Relaxed structures from a DFT study of a recoiling O atom in MgO (Fm-3m); bonded to 6 Mg, 184-atom cell at 0 K, 33° from pointing at a bonded neighbour, on a line that passes 1.1 Å from the Mg atom 1.8 Å ahead

They can include metastable forms, forms that only their symmetry keeps from distorting, and reference structures, such as a clean host or a free molecule. Many lattices were held, and may come from another functional. Learned potentials proposed many of the starting structures, and made any amorphous part.

A supercell after a recoil (92 Mg and 92 O atoms), relaxed in r2SCAN:
184
Lattice="-10.4877 4.1951 6.2926 2.0975 2.0975 12.5853 0 12.5853 4.1951" pbc="T T T"
O -1.976 2.155 2.148
Mg 0.105 2.152 2.153
O 0.113 4.258 2.154
O -4.069 2.172 4.228
Mg -1.971 2.159 4.245
Mg 0.123 4.25 4.248
Mg -4.069 4.254 4.246
O -1.973 4.256 4.248
Mg -1.974 6.346 4.248
O 0.12 6.349 4.248
O 0.121 2.155 4.25
O -4.067 6.348 4.257
O -1.972 8.444 4.253
Mg 0.127 8.443 4.253
O 0.127 10.536 4.252
Mg 0.123 2.149 6.347
O -1.964 2.171 6.339
O -8.268 4.237 6.349
O 0.121 4.249 6.348
O -4.065 4.256 6.346
Mg -1.967 4.255 6.344
Mg -8.272 6.341 6.344
Mg -4.063 6.345 6.347
O -1.97 6.348 6.349
Mg 0.117 6.345 6.348
O -4.067 8.442 6.349
Mg -1.969 8.444 6.347
O 0.123 8.443 6.346
Mg -4.07 10.543 6.339
O -1.97 10.54 6.339
Mg 0.129 10.538 6.34
O -4.071 12.643 6.339
Mg -1.973 12.641 6.341
O 0.122 12.633 6.343
Mg -10.362 4.247 6.351
Mg -6.169 4.245 6.358
O -6.162 6.343 6.354
Mg -6.171 8.442 6.361
O 0.143 2.171 8.45
Mg -8.265 4.232 8.445
O -6.16 4.243 8.448
Mg -4.063 4.255 8.444
O -1.968 4.259 8.449
O -4.067 6.347 8.447
Mg -1.97 6.35 8.449
Mg -4.064 8.436 8.435
O -1.974 8.442 8.439
Mg 0.125 8.444 8.445
Mg -10.368 10.545 8.447
O -8.265 10.544 8.448
Mg -6.174 10.547 8.437
O -4.066 10.546 8.404
Mg -1.943 10.549 8.418
O 0.147 10.538 8.42
O -6.17 12.636 8.44
O -1.963 12.649 8.424
Mg 0.133 12.643 8.436
Mg -4.063 12.669 8.42
Mg 0.125 4.253 8.453
Mg -6.156 6.346 8.45
O 0.118 6.348 8.452
Mg -8.268 8.459 8.451
O -6.159 8.454 8.452
Mg -8.264 12.639 8.45
Mg -6.168 14.73 8.453
Mg -4.051 10.554 10.396
Mg -6.168 4.245 10.542
O -4.069 4.249 10.545
Mg -1.974 4.25 10.548
O -6.161 6.338 10.55
Mg -4.069 6.335 10.537
O -1.978 6.352 10.55
O 0.128 8.443 10.546
O -8.273 8.452 10.548
Mg -1.97 8.462 10.54
Mg -8.275 10.543 10.537
O -1.896 10.548 10.463
Mg 0.149 10.545 10.512
O -8.261 12.633 10.548
Mg -6.148 12.638 10.542
O 0.141 12.642 10.531
O -4.061 12.718 10.463
Mg -1.96 12.651 10.529
Mg -8.26 14.729 10.541
O -6.166 14.736 10.549
Mg -4.062 14.763 10.514
O 0.117 4.25 10.551
Mg -8.266 6.344 10.56
Mg 0.117 6.347 10.553
Mg -6.172 8.442 10.565
O -4.069 8.452 10.553
O -6.158 10.541 10.554
O -3.664 10.949 12.234
Mg -4.072 4.239 12.645
O -1.974 4.245 12.642
Mg 0.12 4.246 12.641
O -8.283 6.324 12.645
O -4.072 6.305 12.647
Mg -1.965 6.335 12.644
O 0.116 6.347 12.648
Mg 0.133 8.434 12.641
O -1.984 8.454 12.641
O -8.304 10.539 12.646
O 0.163 10.542 12.639
Mg -1.825 10.556 12.624
Mg -8.275 12.646 12.643
O -6.156 12.628 12.642
O -1.892 12.717 12.633
Mg 0.151 12.665 12.636
Mg -4.052 12.787 12.624
O -8.259 14.731 12.637
Mg -6.173 14.74 12.64
O -4.063 14.776 12.639
Mg -1.941 14.762 12.638
Mg -6.195 6.318 12.653
Mg -4.084 8.293 12.655
Mg -8.291 8.416 12.652
O -6.248 8.363 12.653
Mg -6.314 10.526 12.663
O -4.476 10.128 13.052
O -4.073 4.24 14.743
Mg -1.975 4.252 14.732
Mg -8.265 6.345 14.747
O -1.974 6.343 14.735
Mg 0.116 6.351 14.741
Mg -1.992 8.442 14.741
O 0.118 8.449 14.736
O -1.982 10.54 14.732
O -8.269 12.637 14.739
Mg -6.168 12.618 14.744
O -4.068 12.628 14.731
Mg -1.969 12.641 14.722
O 0.132 12.636 14.744
Mg -8.257 14.728 14.735
O -6.161 14.728 14.735
Mg -4.068 14.745 14.749
O -1.974 14.743 14.743
Mg 0.126 14.736 14.743
O -8.259 16.824 14.739
O -6.176 6.325 14.753
Mg -4.077 6.319 14.772
O -8.281 8.437 14.753
Mg -6.178 8.431 14.752
O -4.078 8.362 14.822
Mg -8.291 10.536 14.771
O -6.246 10.531 14.82
Mg 0.134 10.542 14.75
Mg -4.081 10.524 14.889
O -8.268 6.341 16.844
Mg -6.173 6.336 16.842
Mg -8.274 8.438 16.842
Mg -1.963 10.54 16.849
Mg -8.266 12.636 16.84
O -6.166 12.64 16.845
Mg -4.071 12.648 16.848
O -1.975 12.636 16.832
Mg 0.126 12.64 16.834
O -8.259 14.731 16.834
Mg -6.169 14.731 16.836
O -4.07 14.734 16.837
Mg -1.97 14.736 16.833
O 0.123 14.734 16.836
Mg -8.266 16.826 16.836
O -6.171 16.821 16.837
O -4.073 6.324 16.861
O -6.179 8.433 16.858
Mg -4.076 8.414 16.861
O -8.29 10.54 16.863
Mg -6.198 10.535 16.861
O -4.073 10.539 16.878
O -8.279 8.441 18.934
Mg -8.272 10.537 18.945
O -6.174 10.547 18.94
O -8.263 12.639 18.939
Mg -6.171 12.642 18.935
O -4.072 12.641 18.934
Mg -8.257 14.735 18.935
O -6.168 14.734 18.936
Mg -4.072 14.736 18.934
O -8.26 16.831 18.938
Mg -6.17 16.825 18.94
O -8.262 14.733 21.036
Mg -8.264 16.831 21.036
O -6.169 16.824 21.037
